Relaxed structures from a DFT study of a 5-layer stack of WS2 in AbA BcB CaC BcB AbA stacking; sites lettered from the bottom, anions in capitals

They can include metastable forms, forms that only their symmetry keeps from distorting, and reference structures, such as a clean host or a free molecule. Many lattices were held, and may come from another functional.

A free-standing sheet (10 S and 5 W atoms), relaxed in r2SCAN+rVV10:
15
Lattice="2.7482 -1.5867 0 2.7482 1.5867 0 0 0 43" pbc="T T F"
S 0 0 7.423
W 1.832 0 8.988
S 0 0 10.553
S 1.832 0 13.685
W 3.664 0 15.249
S 1.832 0 16.814
S 3.664 0 19.935
W 0 0 21.5
S 3.664 0 23.065
S 1.832 0 26.186
W 3.664 0 27.751
S 1.832 0 29.315
S 0 0 32.447
W 1.832 0 34.012
S 0 0 35.577

A free-standing sheet (10 S and 5 W atoms), relaxed in rev-vdW-DF2:
15
Lattice="2.7455 -1.5851 0 2.7455 1.5851 0 0 0 43" pbc="T T F"
S 0 0 7.503
W 1.83 0 9.082
S 0 0 10.661
S 1.83 0 13.712
W 3.661 0 15.291
S 1.83 0 16.871
S 3.661 0 19.921
W 0 0 21.5
S 3.661 0 23.079
S 1.83 0 26.129
W 3.661 0 27.709
S 1.83 0 29.288
S 0 0 32.339
W 1.83 0 33.918
S 0 0 35.497

A free-standing sheet (10 S and 5 W atoms), relaxed in optB86b-vdW:
15
Lattice="2.7439 -1.5842 0 2.7439 1.5842 0 0 0 43" pbc="T T F"
S 0 0 7.467
W 1.829 0 9.046
S 0 0 10.626
S 1.829 0 13.694
W 3.659 0 15.273
S 1.829 0 16.854
S 3.659 0 19.92
W 0 0 21.5
S 3.659 0 23.08
S 1.829 0 26.146
W 3.659 0 27.727
S 1.829 0 29.306
S 0 0 32.374
W 1.829 0 33.954
S 0 0 35.533

A free-standing sheet (10 S and 5 W atoms), relaxed in LDA:
15
Lattice="2.7114 -1.5654 0 2.7114 1.5654 0 0 0 43" pbc="T T F"
S 0 0 7.792
W 1.808 0 9.356
S 0 0 10.923
S 1.808 0 13.86
W 3.615 0 15.425
S 1.808 0 16.992
S 3.615 0 19.934
W 0 0 21.5
S 3.615 0 23.066
S 1.808 0 26.008
W 3.615 0 27.575
S 1.808 0 29.14
S 0 0 32.077
W 1.808 0 33.644
S 0 0 35.208
